Relaxed crystal structures

NaAgFe2Se4 (I-4), relaxed in r2SCAN+rVV10:
{"group": "I-4", "cell": {"a": 6.119, "c": 10.539}, "sites": [["Na", "2a", 0, 0, 0], ["Ag", "2c", 0, 0.5, 0.25], ["Fe", "2b", 0, 0, 0.5], ["Fe", "2d", 0, 0.5, 0.75], ["Se", "8g", 0.301, 0.2607, 0.1312]]}
